Relaxed surfaces of ZrNbSi (Pnma)

Miller indices refer to the conventional cell with roughly a = 7.0 Å, b = 3.6 Å, c = 8.5 Å. A slab's termination, or an adsorbate's site, needn't be the most stable one. Unless it was free, the lattice is the bulk crystal's, which may come from another functional.

A (101) slab (8 Nb, 8 Si and 8 Zr atoms), relaxed in r2SCAN:
24
Lattice="3.6398 0 0 0 11.0137 0 0 0 24.5998" pbc="T T F"
Si 0.91 8.637 7.544
Zr 2.73 10.642 7.742
Zr 0.91 5.664 8.173
Nb 2.73 3.174 8.52
Si 0.91 1.277 8.998
Nb 2.73 7.766 9.192
Nb 0.91 9.778 10.038
Si 2.73 5.28 10.215
Nb 0.91 3.467 10.571
Zr 2.73 0.912 11.162
Zr 0.91 6.785 11.632
Si 2.73 8.942 11.699
Si 0.91 2.072 12.901
Zr 2.73 4.229 12.968
Zr 0.91 10.101 13.438
Nb 2.73 7.547 14.029
Si 0.91 5.734 14.385
Nb 2.73 1.236 14.562
Nb 0.91 3.248 15.407
Si 2.73 9.737 15.602
Nb 0.91 7.84 16.08
Zr 2.73 5.349 16.426
Zr 0.91 0.372 16.858
Si 2.73 2.376 17.056

A (101) slab with O added as an adsorbate (16 Nb, 1 O, 16 Si and 16 Zr atoms), relaxed in r2SCAN with the first 30 atoms held:
49
Lattice="7.2797 0 0 0 11.0137 0 0 0 24.5998" pbc="T T F"
Si 0.91 8.637 6.294
Si 4.55 8.637 6.294
Zr 2.73 10.642 6.492
Zr 6.37 10.642 6.492
Zr 0.91 5.664 6.923
Zr 4.55 5.664 6.923
Nb 2.73 3.174 7.27
Nb 6.37 3.174 7.27
Si 0.91 1.277 7.748
Si 4.55 1.277 7.748
Nb 2.73 7.766 7.942
Nb 6.37 7.766 7.942
Nb 0.91 9.778 8.788
Nb 4.55 9.778 8.788
Si 2.73 5.28 8.965
Si 6.37 5.28 8.965
Nb 0.91 3.467 9.321
Nb 4.55 3.467 9.321
Zr 2.73 0.912 9.912
Zr 6.37 0.912 9.912
Zr 0.91 6.785 10.382
Zr 4.55 6.785 10.382
Si 2.73 8.942 10.449
Si 6.37 8.942 10.449
Si 0.91 2.072 11.651
Si 4.55 2.072 11.651
Zr 2.73 4.229 11.718
Zr 6.37 4.229 11.718
Zr 0.91 10.101 12.188
Zr 4.55 10.101 12.188
Nb 2.746 7.558 12.805
Nb 6.354 7.558 12.805
Si 0.91 5.746 13.055
Si 4.55 5.721 13.198
Nb 2.737 1.243 13.306
Nb 6.363 1.243 13.306
Nb 0.91 3.254 14.127
Nb 4.55 3.226 14.165
Si 2.746 9.772 14.342
Si 6.354 9.772 14.342
Nb 4.55 7.867 14.837
Nb 0.91 7.966 14.865
Zr 2.589 5.372 15.25
Zr 6.511 5.372 15.25
Zr 0.91 0.382 15.589
Zr 4.55 0.385 15.608
Si 2.728 2.402 15.798
Si 6.371 2.402 15.798
O 0.91 6.326 16.079

A (101) slab (16 Nb, 16 Si and 16 Zr atoms), relaxed in HSE06+D4 with the first 30 atoms held:
48
Lattice="7.2797 0 0 0 11.0137 0 0 0 24.5998" pbc="T T F"
Si 0.91 8.637 6.294
Si 4.55 8.637 6.294
Zr 2.73 10.642 6.492
Zr 6.37 10.642 6.492
Zr 0.91 5.664 6.923
Zr 4.55 5.664 6.923
Nb 2.73 3.174 7.27
Nb 6.37 3.174 7.27
Si 0.91 1.277 7.748
Si 4.55 1.277 7.748
Nb 2.73 7.766 7.942
Nb 6.37 7.766 7.942
Nb 0.91 9.778 8.788
Nb 4.55 9.778 8.788
Si 2.73 5.28 8.965
Si 6.37 5.28 8.965
Nb 0.91 3.467 9.321
Nb 4.55 3.467 9.321
Zr 2.73 0.912 9.912
Zr 6.37 0.912 9.912
Zr 0.91 6.785 10.382
Zr 4.55 6.785 10.382
Si 2.73 8.942 10.449
Si 6.37 8.942 10.449
Si 0.91 2.072 11.651
Si 4.55 2.072 11.651
Zr 2.73 4.229 11.718
Zr 6.37 4.229 11.718
Zr 0.91 10.101 12.188
Zr 4.55 10.101 12.188
Nb 2.73 7.534 12.757
Nb 6.37 7.534 12.757
Si 0.91 5.729 13.112
Si 4.55 5.729 13.112
Nb 2.73 1.226 13.271
Nb 6.37 1.226 13.271
Nb 0.91 3.239 14.124
Nb 4.55 3.239 14.124
Si 2.73 9.734 14.306
Si 6.37 9.734 14.306
Nb 0.91 7.843 14.773
Nb 4.55 7.843 14.773
Zr 2.73 5.324 15.135
Zr 6.37 5.324 15.135
Zr 0.91 0.371 15.554
Zr 4.55 0.371 15.554
Si 2.73 2.356 15.727
Si 6.37 2.356 15.727

A (101) slab with O added as an adsorbate (16 Nb, 1 O, 16 Si and 16 Zr atoms), relaxed in HSE06+D4 with the first 30 atoms held:
49
Lattice="7.2797 0 0 0 11.0137 0 0 0 24.5998" pbc="T T F"
Si 0.91 8.637 6.294
Si 4.55 8.637 6.294
Zr 2.73 10.642 6.492
Zr 6.37 10.642 6.492
Zr 0.91 5.664 6.923
Zr 4.55 5.664 6.923
Nb 2.73 3.174 7.27
Nb 6.37 3.174 7.27
Si 0.91 1.277 7.748
Si 4.55 1.277 7.748
Nb 2.73 7.766 7.942
Nb 6.37 7.766 7.942
Nb 0.91 9.778 8.788
Nb 4.55 9.778 8.788
Si 2.73 5.28 8.965
Si 6.37 5.28 8.965
Nb 0.91 3.467 9.321
Nb 4.55 3.467 9.321
Zr 2.73 0.912 9.912
Zr 6.37 0.912 9.912
Zr 0.91 6.785 10.382
Zr 4.55 6.785 10.382
Si 2.73 8.942 10.449
Si 6.37 8.942 10.449
Si 0.91 2.072 11.651
Si 4.55 2.072 11.651
Zr 2.73 4.229 11.718
Zr 6.37 4.229 11.718
Zr 0.91 10.101 12.188
Zr 4.55 10.101 12.188
Nb 2.749 7.55 12.786
Nb 6.351 7.55 12.786
Si 0.91 5.742 13.021
Si 4.55 5.725 13.17
Nb 2.737 1.237 13.266
Nb 6.362 1.237 13.266
Nb 4.55 3.227 14.122
Nb 0.91 3.251 14.09
Si 2.743 9.771 14.299
Si 6.356 9.771 14.299
Nb 4.55 7.873 14.796
Nb 0.91 7.96 14.813
Zr 2.58 5.372 15.203
Zr 6.52 5.372 15.203
Zr 0.91 0.395 15.536
Zr 4.55 0.386 15.556
Si 2.733 2.396 15.725
Si 6.367 2.396 15.725
O 0.91 6.324 16.007

A (101) slab with H added as an adsorbate (1 H, 16 Nb, 16 Si and 16 Zr atoms), relaxed in r2SCAN with the first 30 atoms held:
49
Lattice="7.2797 0 0 0 11.0137 0 0 0 24.5998" pbc="T T F"
Si 0.91 8.637 6.294
Si 4.55 8.637 6.294
Zr 2.73 10.642 6.492
Zr 6.37 10.642 6.492
Zr 0.91 5.664 6.923
Zr 4.55 5.664 6.923
Nb 2.73 3.174 7.27
Nb 6.37 3.174 7.27
Si 0.91 1.277 7.748
Si 4.55 1.277 7.748
Nb 2.73 7.766 7.942
Nb 6.37 7.766 7.942
Nb 0.91 9.778 8.788
Nb 4.55 9.778 8.788
Si 2.73 5.28 8.965
Si 6.37 5.28 8.965
Nb 0.91 3.467 9.321
Nb 4.55 3.467 9.321
Zr 2.73 0.912 9.912
Zr 6.37 0.912 9.912
Zr 0.91 6.785 10.382
Zr 4.55 6.785 10.382
Si 2.73 8.942 10.449
Si 6.37 8.942 10.449
Si 0.91 2.072 11.651
Si 4.55 2.072 11.651
Zr 2.73 4.229 11.718
Zr 6.37 4.229 11.718
Zr 0.91 10.101 12.188
Zr 4.55 10.101 12.188
Nb 2.734 7.553 12.786
Nb 6.365 7.553 12.786
Si 0.91 5.748 13.115
Si 4.55 5.731 13.155
Nb 2.732 1.231 13.307
Nb 6.368 1.231 13.307
Nb 4.55 3.236 14.154
Nb 0.91 3.26 14.153
Si 2.731 9.735 14.351
Si 6.369 9.735 14.351
Nb 4.55 7.848 14.843
Nb 0.91 7.864 14.879
Zr 2.696 5.383 15.181
Zr 6.404 5.383 15.181
Zr 0.91 0.381 15.596
Zr 4.55 0.38 15.602
Si 2.733 2.392 15.792
Si 6.366 2.392 15.792
H 0.91 6.299 16.092

A (101) slab with H added as an adsorbate (1 H, 16 Nb, 16 Si and 16 Zr atoms), relaxed in r2SCAN with the first 30 atoms held:
49
Lattice="7.2797 0 0 0 11.0137 0 0 0 24.5998" pbc="T T F"
Si 0.91 8.637 6.294
Si 4.55 8.637 6.294
Zr 2.73 10.642 6.492
Zr 6.37 10.642 6.492
Zr 0.91 5.664 6.923
Zr 4.55 5.664 6.923
Nb 2.73 3.174 7.27
Nb 6.37 3.174 7.27
Si 0.91 1.277 7.748
Si 4.55 1.277 7.748
Nb 2.73 7.766 7.942
Nb 6.37 7.766 7.942
Nb 0.91 9.778 8.788
Nb 4.55 9.778 8.788
Si 2.73 5.28 8.965
Si 6.37 5.28 8.965
Nb 0.91 3.467 9.321
Nb 4.55 3.467 9.321
Zr 2.73 0.912 9.912
Zr 6.37 0.912 9.912
Zr 0.91 6.785 10.382
Zr 4.55 6.785 10.382
Si 2.73 8.942 10.449
Si 6.37 8.942 10.449
Si 0.91 2.072 11.651
Si 4.55 2.072 11.651
Zr 2.73 4.229 11.718
Zr 6.37 4.229 11.718
Zr 0.91 10.101 12.188
Zr 4.55 10.101 12.188
Nb 2.73 7.545 12.786
Nb 6.37 7.559 12.764
Si 0.902 5.746 13.149
Si 4.557 5.746 13.149
Nb 2.73 1.224 13.311
Nb 6.37 1.245 13.306
Nb 0.925 3.245 14.145
Nb 4.535 3.245 14.145
Si 6.37 9.781 14.319
Si 2.73 9.709 14.378
Nb 0.835 7.864 14.869
Nb 4.625 7.864 14.869
Zr 6.37 5.319 15.191
Zr 2.73 5.365 15.175
Zr 0.913 0.391 15.605
Zr 4.547 0.391 15.605
Si 2.73 2.385 15.804
Si 6.37 2.411 15.791
H 6.37 7.281 15.859

A (101) slab with N added as an adsorbate (1 N, 16 Nb, 16 Si and 16 Zr atoms), relaxed in r2SCAN with the first 30 atoms held:
49
Lattice="7.2797 0 0 0 11.0137 0 0 0 24.5998" pbc="T T F"
Si 0.91 8.637 6.294
Si 4.55 8.637 6.294
Zr 2.73 10.642 6.492
Zr 6.37 10.642 6.492
Zr 0.91 5.664 6.923
Zr 4.55 5.664 6.923
Nb 2.73 3.174 7.27
Nb 6.37 3.174 7.27
Si 0.91 1.277 7.748
Si 4.55 1.277 7.748
Nb 2.73 7.766 7.942
Nb 6.37 7.766 7.942
Nb 0.91 9.778 8.788
Nb 4.55 9.778 8.788
Si 2.73 5.28 8.965
Si 6.37 5.28 8.965
Nb 0.91 3.467 9.321
Nb 4.55 3.467 9.321
Zr 2.73 0.912 9.912
Zr 6.37 0.912 9.912
Zr 0.91 6.785 10.382
Zr 4.55 6.785 10.382
Si 2.73 8.942 10.449
Si 6.37 8.942 10.449
Si 0.91 2.072 11.651
Si 4.55 2.072 11.651
Zr 2.73 4.229 11.718
Zr 6.37 4.229 11.718
Zr 0.91 10.101 12.188
Zr 4.55 10.101 12.188
Nb 2.749 7.553 12.798
Nb 6.35 7.553 12.798
Si 0.91 5.745 13.074
Si 4.549 5.72 13.208
Nb 2.734 1.246 13.304
Nb 6.366 1.245 13.304
Nb 0.91 3.238 14.13
Nb 4.55 3.217 14.164
Si 2.742 9.778 14.338
Si 6.357 9.778 14.338
Nb 4.55 7.887 14.816
Nb 0.91 7.951 14.886
Zr 2.58 5.362 15.288
Zr 6.518 5.361 15.288
Zr 0.91 0.381 15.609
Zr 4.55 0.376 15.609
Si 2.73 2.387 15.799
Si 6.37 2.387 15.799
N 0.909 6.353 16.033

A (101) slab with N added as an adsorbate (1 N, 16 Nb, 16 Si and 16 Zr atoms), relaxed in r2SCAN with the first 30 atoms held:
49
Lattice="7.2797 0 0 0 11.0137 0 0 0 24.5998" pbc="T T F"
Si 0.91 8.637 6.294
Si 4.55 8.637 6.294
Zr 2.73 10.642 6.492
Zr 6.37 10.642 6.492
Zr 0.91 5.664 6.923
Zr 4.55 5.664 6.923
Nb 2.73 3.174 7.27
Nb 6.37 3.174 7.27
Si 0.91 1.277 7.748
Si 4.55 1.277 7.748
Nb 2.73 7.766 7.942
Nb 6.37 7.766 7.942
Nb 0.91 9.778 8.788
Nb 4.55 9.778 8.788
Si 2.73 5.28 8.965
Si 6.37 5.28 8.965
Nb 0.91 3.467 9.321
Nb 4.55 3.467 9.321
Zr 2.73 0.912 9.912
Zr 6.37 0.912 9.912
Zr 0.91 6.785 10.382
Zr 4.55 6.785 10.382
Si 2.73 8.942 10.449
Si 6.37 8.942 10.449
Si 0.91 2.072 11.651
Si 4.55 2.072 11.651
Zr 2.73 4.229 11.718
Zr 6.37 4.229 11.718
Zr 0.91 10.101 12.188
Zr 4.55 10.101 12.188
Nb 6.37 7.567 12.743
Nb 2.73 7.53 12.793
Si 0.894 5.766 13.17
Si 4.565 5.766 13.17
Nb 2.73 1.223 13.305
Nb 6.37 1.253 13.295
Nb 0.941 3.223 14.15
Nb 4.518 3.223 14.15
Si 6.37 9.83 14.24
Si 2.73 9.665 14.412
Nb 0.654 7.864 15.001
Nb 4.806 7.864 15.001
Zr 2.73 5.356 15.13
Zr 6.37 5.262 15.229
Zr 0.92 0.358 15.606
Zr 4.539 0.358 15.606
Si 2.73 2.35 15.821
Si 6.37 2.361 15.801
N 6.37 7.169 16.058

A (101) slab with N added as an adsorbate (1 N, 16 Nb, 16 Si and 16 Zr atoms), relaxed in HSE06+D4 with the first 30 atoms held:
49
Lattice="7.2797 0 0 0 11.0137 0 0 0 24.5998" pbc="T T F"
Si 0.91 8.637 6.294
Si 4.55 8.637 6.294
Zr 2.73 10.642 6.492
Zr 6.37 10.642 6.492
Zr 0.91 5.664 6.923
Zr 4.55 5.664 6.923
Nb 2.73 3.174 7.27
Nb 6.37 3.174 7.27
Si 0.91 1.277 7.748
Si 4.55 1.277 7.748
Nb 2.73 7.766 7.942
Nb 6.37 7.766 7.942
Nb 0.91 9.778 8.788
Nb 4.55 9.778 8.788
Si 2.73 5.28 8.965
Si 6.37 5.28 8.965
Nb 0.91 3.467 9.321
Nb 4.55 3.467 9.321
Zr 2.73 0.912 9.912
Zr 6.37 0.912 9.912
Zr 0.91 6.785 10.382
Zr 4.55 6.785 10.382
Si 2.73 8.942 10.449
Si 6.37 8.942 10.449
Si 0.91 2.072 11.651
Si 4.55 2.072 11.651
Zr 2.73 4.229 11.718
Zr 6.37 4.229 11.718
Zr 0.91 10.101 12.188
Zr 4.55 10.101 12.188
Nb 2.752 7.548 12.781
Nb 6.347 7.548 12.781
Si 0.91 5.746 13.032
Si 4.55 5.722 13.176
Nb 2.735 1.242 13.264
Nb 6.364 1.242 13.264
Nb 0.91 3.238 14.091
Nb 4.55 3.22 14.118
Si 2.741 9.78 14.296
Si 6.359 9.78 14.296
Nb 4.55 7.89 14.768
Nb 0.91 7.952 14.83
Zr 2.571 5.366 15.236
Zr 6.529 5.366 15.237
Zr 0.91 0.4 15.555
Zr 4.55 0.38 15.559
Si 2.736 2.385 15.725
Si 6.364 2.385 15.725
N 0.91 6.351 15.955

A (101) slab (8 Nb, 8 Si and 8 Zr atoms), relaxed in RPBE:
24
Lattice="3.6654 0 0 0 11.0826 0 0 0 24.6632" pbc="T T F"
Si 0.916 8.686 7.537
Zr 2.749 10.707 7.748
Zr 0.916 5.7 8.186
Nb 2.749 3.189 8.532
Si 0.916 1.278 9.014
Nb 2.749 7.808 9.204
Nb 0.916 9.839 10.052
Si 2.749 5.313 10.237
Nb 0.916 3.487 10.591
Zr 2.749 0.918 11.189
Zr 0.916 6.828 11.659
Si 2.749 8.995 11.725
Si 0.916 2.088 12.938
Zr 2.749 4.255 13.004
Zr 0.916 10.165 13.474
Nb 2.749 7.596 14.072
Si 0.916 5.77 14.427
Nb 2.749 1.244 14.611
Nb 0.916 3.274 15.459
Si 2.749 9.804 15.649
Nb 0.916 7.894 16.131
Zr 2.749 5.383 16.478
Zr 0.916 0.375 16.916
Si 2.749 2.396 17.126

A (101) slab with O added as an adsorbate (16 Nb, 1 O, 16 Si and 16 Zr atoms), relaxed in RPBE with the first 24 atoms held:
49
Lattice="7.3307 0 0 0 11.0826 0 0 0 24.6632" pbc="T T F"
Si 0.916 8.686 6.287
Si 4.582 8.686 6.287
Zr 2.749 10.707 6.498
Zr 6.414 10.707 6.498
Zr 0.916 5.7 6.936
Zr 4.582 5.7 6.936
Nb 2.749 3.189 7.282
Nb 6.414 3.189 7.282
Si 0.916 1.278 7.764
Si 4.582 1.278 7.764
Nb 2.749 7.808 7.954
Nb 6.414 7.808 7.954
Nb 0.916 9.839 8.802
Nb 4.582 9.839 8.802
Si 2.749 5.313 8.987
Si 6.414 5.313 8.987
Nb 0.916 3.487 9.341
Nb 4.582 3.487 9.341
Zr 2.749 0.918 9.939
Zr 6.414 0.918 9.939
Zr 0.916 6.828 10.409
Zr 4.582 6.828 10.409
Si 2.749 8.995 10.475
Si 6.414 8.995 10.475
Si 0.916 2.095 11.674
Si 4.582 2.093 11.673
Zr 2.766 4.256 11.751
Zr 6.397 4.256 11.751
Zr 0.916 10.173 12.233
Zr 4.582 10.167 12.207
Nb 2.765 7.608 12.846
Nb 6.399 7.608 12.846
Si 0.916 5.78 13.095
Si 4.582 5.76 13.246
Nb 2.756 1.256 13.345
Nb 6.408 1.256 13.345
Nb 0.916 3.278 14.171
Nb 4.582 3.251 14.209
Si 2.766 9.842 14.384
Si 6.397 9.842 14.384
Nb 4.582 7.925 14.883
Nb 0.916 8.02 14.917
Zr 2.606 5.407 15.3
Zr 6.557 5.407 15.3
Zr 0.916 0.39 15.643
Zr 4.582 0.391 15.659
Si 2.748 2.424 15.862
Si 6.415 2.424 15.862
O 0.916 6.373 16.155

A (101) slab with O added as an adsorbate (16 Nb, 1 O, 16 Si and 16 Zr atoms), relaxed in RPBE with the first 24 atoms held:
49
Lattice="7.3307 0 0 0 11.0826 0 0 0 24.6632" pbc="T T F"
Si 0.916 8.686 6.287
Si 4.582 8.686 6.287
Zr 2.749 10.707 6.498
Zr 6.414 10.707 6.498
Zr 0.916 5.7 6.936
Zr 4.582 5.7 6.936
Nb 2.749 3.189 7.282
Nb 6.414 3.189 7.282
Si 0.916 1.278 7.764
Si 4.582 1.278 7.764
Nb 2.749 7.808 7.954
Nb 6.414 7.808 7.954
Nb 0.916 9.839 8.802
Nb 4.582 9.839 8.802
Si 2.749 5.313 8.987
Si 6.414 5.313 8.987
Nb 0.916 3.487 9.341
Nb 4.582 3.487 9.341
Zr 2.749 0.918 9.939
Zr 6.414 0.918 9.939
Zr 0.916 6.828 10.409
Zr 4.582 6.828 10.409
Si 2.749 8.995 10.475
Si 6.414 8.995 10.475
Si 0.931 2.092 11.676
Si 4.567 2.092 11.676
Zr 2.749 4.27 11.768
Zr 6.414 4.251 11.753
Zr 0.934 10.148 12.227
Zr 4.564 10.148 12.227
Nb 2.749 7.58 12.84
Nb 6.414 7.616 12.796
Si 0.897 5.799 13.207
Si 4.601 5.799 13.207
Nb 6.414 1.261 13.332
Nb 2.749 1.222 13.356
Nb 0.946 3.256 14.189
Nb 4.552 3.256 14.189
Si 6.414 9.901 14.296
Si 2.749 9.723 14.466
Nb 0.689 7.919 15.018
Nb 4.809 7.919 15.018
Zr 2.749 5.396 15.178
Zr 6.414 5.333 15.275
Zr 0.926 0.379 15.65
Zr 4.572 0.379 15.65
Si 6.414 2.411 15.85
Si 2.749 2.393 15.88
O 6.414 7.201 16.187

A (210) slab (16 Nb, 16 Si and 16 Zr atoms), relaxed in RPBE:
48
Lattice="8.5507 0 0 0 10.171 0 0 0 23.909" pbc="T T F"
Si 3.149 2.951 7.479
Si 1.127 8.036 7.479
Zr 2.742 0.197 7.911
Zr 1.534 5.282 7.911
Nb 0.548 2.364 8.155
Nb 4.705 5.014 8.235
Nb 3.728 7.449 8.155
Nb 8.121 10.1 8.235
Zr 5.609 2.037 8.633
Si 7.328 4.318 8.634
Zr 7.217 7.122 8.633
Si 5.498 9.403 8.634
Si 1.201 0.584 10.13
Si 3.074 5.669 10.13
Zr 2.837 2.877 10.297
Zr 1.439 7.963 10.297
Nb 0.489 5.061 10.639
Nb 3.787 10.147 10.639
Nb 8.017 2.457 10.685
Nb 4.809 7.542 10.685
Zr 5.712 4.66 11.041
Zr 7.114 9.746 11.041
Si 5.447 1.872 11.352
Si 7.379 6.957 11.352
Si 1.172 3.214 12.557
Si 3.104 8.299 12.557
Zr 1.437 0.425 12.868
Zr 2.839 5.511 12.868
Nb 3.742 2.629 13.224
Nb 0.533 7.714 13.224
Nb 4.764 0.024 13.27
Nb 8.062 5.11 13.27
Zr 7.112 2.208 13.612
Zr 5.714 7.294 13.612
Si 5.476 4.502 13.779
Si 7.35 9.587 13.779
Si 3.052 0.768 15.275
Zr 1.334 3.049 15.276
Si 1.223 5.853 15.275
Zr 2.941 8.134 15.276
Nb 0.43 0.071 15.674
Nb 3.845 5.157 15.674
Nb 4.823 2.722 15.754
Nb 8.003 7.807 15.754
Zr 7.017 4.889 15.998
Zr 5.809 9.974 15.998
Si 7.424 2.135 16.43
Si 5.402 7.22 16.43

A (210) slab with O added as an adsorbate (16 Nb, 1 O, 16 Si and 16 Zr atoms), relaxed in RPBE with the first 24 atoms held:
49
Lattice="8.5507 0 0 0 10.171 0 0 0 23.909" pbc="T T F"
Si 3.149 2.951 6.229
Si 1.127 8.036 6.229
Zr 2.742 0.197 6.661
Zr 1.534 5.282 6.661
Nb 0.548 2.364 6.905
Nb 3.728 7.449 6.905
Nb 4.705 5.014 6.985
Nb 8.121 10.1 6.985
Zr 5.609 2.037 7.383
Si 7.328 4.318 7.384
Zr 7.217 7.122 7.383
Si 5.498 9.403 7.384
Si 1.201 0.584 8.88
Si 3.074 5.669 8.88
Zr 2.837 2.877 9.047
Zr 1.439 7.963 9.047
Nb 8.017 2.457 9.435
Nb 0.489 5.061 9.389
Nb 4.809 7.542 9.435
Nb 3.787 10.147 9.389
Zr 5.712 4.66 9.791
Zr 7.114 9.746 9.791
Si 5.447 1.872 10.102
Si 7.379 6.957 10.102
Si 1.171 3.213 11.35
Si 3.106 8.298 11.3
Zr 1.434 0.43 11.61
Zr 2.83 5.513 11.61
Nb 4.787 0.017 12.014
Nb 3.743 2.612 11.972
Nb 8.046 5.103 12.011
Nb 0.53 7.717 11.956
Zr 7.117 2.201 12.353
Zr 5.702 7.285 12.365
Si 7.361 9.585 12.529
Si 5.453 4.488 12.568
Si 3.075 0.685 13.936
Si 1.207 5.9 13.924
Zr 2.928 8.134 14.021
Zr 1.487 3.061 14.183
Nb 0.445 0.037 14.428
Nb 3.837 5.223 14.478
Nb 8.005 7.809 14.508
Nb 4.767 2.66 14.572
Zr 7.001 4.869 14.736
Zr 5.83 9.95 14.754
Si 7.41 2.108 15.137
Si 5.393 7.229 15.186
O 3.101 3.56 15.445

A (210) slab with O added as an adsorbate (16 Nb, 1 O, 16 Si and 16 Zr atoms), relaxed in RPBE with the first 24 atoms held:
49
Lattice="8.5507 0 0 0 10.171 0 0 0 23.909" pbc="T T F"
Si 3.149 2.951 6.229
Si 1.127 8.036 6.229
Zr 2.742 0.197 6.661
Zr 1.534 5.282 6.661
Nb 0.548 2.364 6.905
Nb 3.728 7.449 6.905
Nb 4.705 5.014 6.985
Nb 8.121 10.1 6.985
Zr 5.609 2.037 7.383
Si 7.328 4.318 7.384
Zr 7.217 7.122 7.383
Si 5.498 9.403 7.384
Si 1.201 0.584 8.88
Si 3.074 5.669 8.88
Zr 2.837 2.877 9.047
Zr 1.439 7.963 9.047
Nb 8.017 2.457 9.435
Nb 0.489 5.061 9.389
Nb 4.809 7.542 9.435
Nb 3.787 10.147 9.389
Zr 5.712 4.66 9.791
Zr 7.114 9.746 9.791
Si 5.447 1.872 10.102
Si 7.379 6.957 10.102
Si 1.171 3.214 11.307
Si 3.105 8.313 11.304
Zr 1.442 0.435 11.622
Zr 2.836 5.514 11.611
Nb 3.75 2.628 11.97
Nb 8.056 5.115 12.014
Nb 0.541 7.702 11.962
Nb 4.771 0.027 12.05
Zr 5.708 7.296 12.346
Zr 7.122 2.205 12.359
Si 5.47 4.5 12.535
Si 7.376 9.59 12.556
Si 3.023 0.787 14.042
Zr 1.346 3.063 14.018
Si 1.214 5.842 14.013
Zr 2.915 8.146 14.012
Nb 3.808 5.138 14.411
Nb 0.391 0.092 14.528
Nb 4.84 2.677 14.489
Nb 7.989 7.747 14.501
Zr 7.027 4.926 14.747
Zr 5.899 9.925 14.837
Si 7.434 2.285 15.137
Si 5.322 7.12 15.125
O 7.696 9.345 15.831

A (101) slab with H added as an adsorbate (1 H, 16 Nb, 16 Si and 16 Zr atoms), relaxed in RPBE with the first 24 atoms held:
49
Lattice="7.3307 0 0 0 11.0826 0 0 0 24.6632" pbc="T T F"
Si 0.916 8.686 6.287
Si 4.582 8.686 6.287
Zr 2.749 10.707 6.498
Zr 6.414 10.707 6.498
Zr 0.916 5.7 6.936
Zr 4.582 5.7 6.936
Nb 2.749 3.189 7.282
Nb 6.414 3.189 7.282
Si 0.916 1.278 7.764
Si 4.582 1.278 7.764
Nb 2.749 7.808 7.954
Nb 6.414 7.808 7.954
Nb 0.916 9.839 8.802
Nb 4.582 9.839 8.802
Si 2.749 5.313 8.987
Si 6.414 5.313 8.987
Nb 0.916 3.487 9.341
Nb 4.582 3.487 9.341
Zr 2.749 0.918 9.939
Zr 6.414 0.918 9.939
Zr 0.916 6.828 10.409
Zr 4.582 6.828 10.409
Si 2.749 8.995 10.475
Si 6.414 8.995 10.475
Si 0.916 2.09 11.687
Si 4.582 2.085 11.684
Zr 2.753 4.255 11.756
Zr 6.41 4.255 11.756
Zr 0.916 10.168 12.218
Zr 4.582 10.162 12.218
Nb 2.756 7.601 12.827
Nb 6.408 7.601 12.827
Si 0.916 5.784 13.156
Si 4.582 5.765 13.201
Nb 2.751 1.239 13.355
Nb 6.413 1.24 13.355
Nb 0.916 3.286 14.203
Nb 4.582 3.26 14.205
Si 2.75 9.801 14.394
Si 6.413 9.801 14.394
Nb 0.916 7.916 14.927
Nb 4.582 7.902 14.896
Zr 2.713 5.419 15.233
Zr 6.45 5.419 15.233
Zr 0.916 0.382 15.652
Zr 4.582 0.382 15.656
Si 2.751 2.411 15.861
Si 6.412 2.411 15.861
H 0.916 6.345 16.158

A (101) slab with H added as an adsorbate (1 H, 16 Nb, 16 Si and 16 Zr atoms), relaxed in RPBE with the first 24 atoms held:
49
Lattice="7.3307 0 0 0 11.0826 0 0 0 24.6632" pbc="T T F"
Si 0.916 8.686 6.287
Si 4.582 8.686 6.287
Zr 2.749 10.707 6.498
Zr 6.414 10.707 6.498
Zr 0.916 5.7 6.936
Zr 4.582 5.7 6.936
Nb 2.749 3.189 7.282
Nb 6.414 3.189 7.282
Si 0.916 1.278 7.764
Si 4.582 1.278 7.764
Nb 2.749 7.808 7.954
Nb 6.414 7.808 7.954
Nb 0.916 9.839 8.802
Nb 4.582 9.839 8.802
Si 2.749 5.313 8.987
Si 6.414 5.313 8.987
Nb 0.916 3.487 9.341
Nb 4.582 3.487 9.341
Zr 2.749 0.918 9.939
Zr 6.414 0.918 9.939
Zr 0.916 6.828 10.409
Zr 4.582 6.828 10.409
Si 2.749 8.995 10.475
Si 6.414 8.995 10.475
Si 0.911 2.088 11.683
Si 4.587 2.088 11.683
Zr 2.749 4.258 11.754
Zr 6.414 4.259 11.757
Zr 0.909 10.155 12.228
Zr 4.589 10.155 12.228
Nb 2.749 7.608 12.807
Nb 6.414 7.593 12.83
Si 0.925 5.781 13.193
Si 4.573 5.781 13.193
Nb 6.414 1.228 13.36
Nb 2.749 1.251 13.35
Nb 0.901 3.268 14.195
Nb 4.597 3.268 14.195
Si 2.749 9.847 14.362
Si 6.414 9.772 14.43
Nb 0.996 7.918 14.923
Nb 4.502 7.918 14.923
Zr 2.749 5.353 15.245
Zr 6.414 5.395 15.225
Zr 0.914 0.393 15.661
Zr 4.584 0.393 15.661
Si 2.749 2.43 15.856
Si 6.414 2.402 15.872
H 2.749 7.323 15.937

A (101) slab with N added as an adsorbate (1 N, 16 Nb, 16 Si and 16 Zr atoms), relaxed in RPBE with the first 24 atoms held:
49
Lattice="7.3307 0 0 0 11.0826 0 0 0 24.6632" pbc="T T F"
Si 0.916 8.686 6.287
Si 4.582 8.686 6.287
Zr 2.749 10.707 6.498
Zr 6.414 10.707 6.498
Zr 0.916 5.7 6.936
Zr 4.582 5.7 6.936
Nb 2.749 3.189 7.282
Nb 6.414 3.189 7.282
Si 0.916 1.278 7.764
Si 4.582 1.278 7.764
Nb 2.749 7.808 7.954
Nb 6.414 7.808 7.954
Nb 0.916 9.839 8.802
Nb 4.582 9.839 8.802
Si 2.749 5.313 8.987
Si 6.414 5.313 8.987
Nb 0.916 3.487 9.341
Nb 4.582 3.487 9.341
Zr 2.749 0.918 9.939
Zr 6.414 0.918 9.939
Zr 0.916 6.828 10.409
Zr 4.582 6.828 10.409
Si 2.749 8.995 10.475
Si 6.414 8.995 10.475
Si 0.916 2.096 11.67
Si 4.582 2.091 11.67
Zr 2.765 4.257 11.75
Zr 6.399 4.257 11.75
Zr 0.916 10.164 12.239
Zr 4.582 10.165 12.205
Nb 2.769 7.602 12.839
Nb 6.395 7.602 12.839
Si 0.916 5.78 13.107
Nb 2.751 1.257 13.342
Nb 6.412 1.257 13.342
Si 4.582 5.758 13.256
Nb 4.582 3.239 14.206
Nb 0.916 3.264 14.171
Si 2.766 9.846 14.382
Si 6.397 9.846 14.382
Nb 4.582 7.941 14.868
Nb 0.916 8.005 14.94
Zr 2.596 5.398 15.337
Zr 6.567 5.398 15.337
Zr 0.916 0.386 15.662
Zr 4.582 0.386 15.661
Si 2.748 2.41 15.859
Si 6.416 2.41 15.859
N 0.916 6.398 16.101
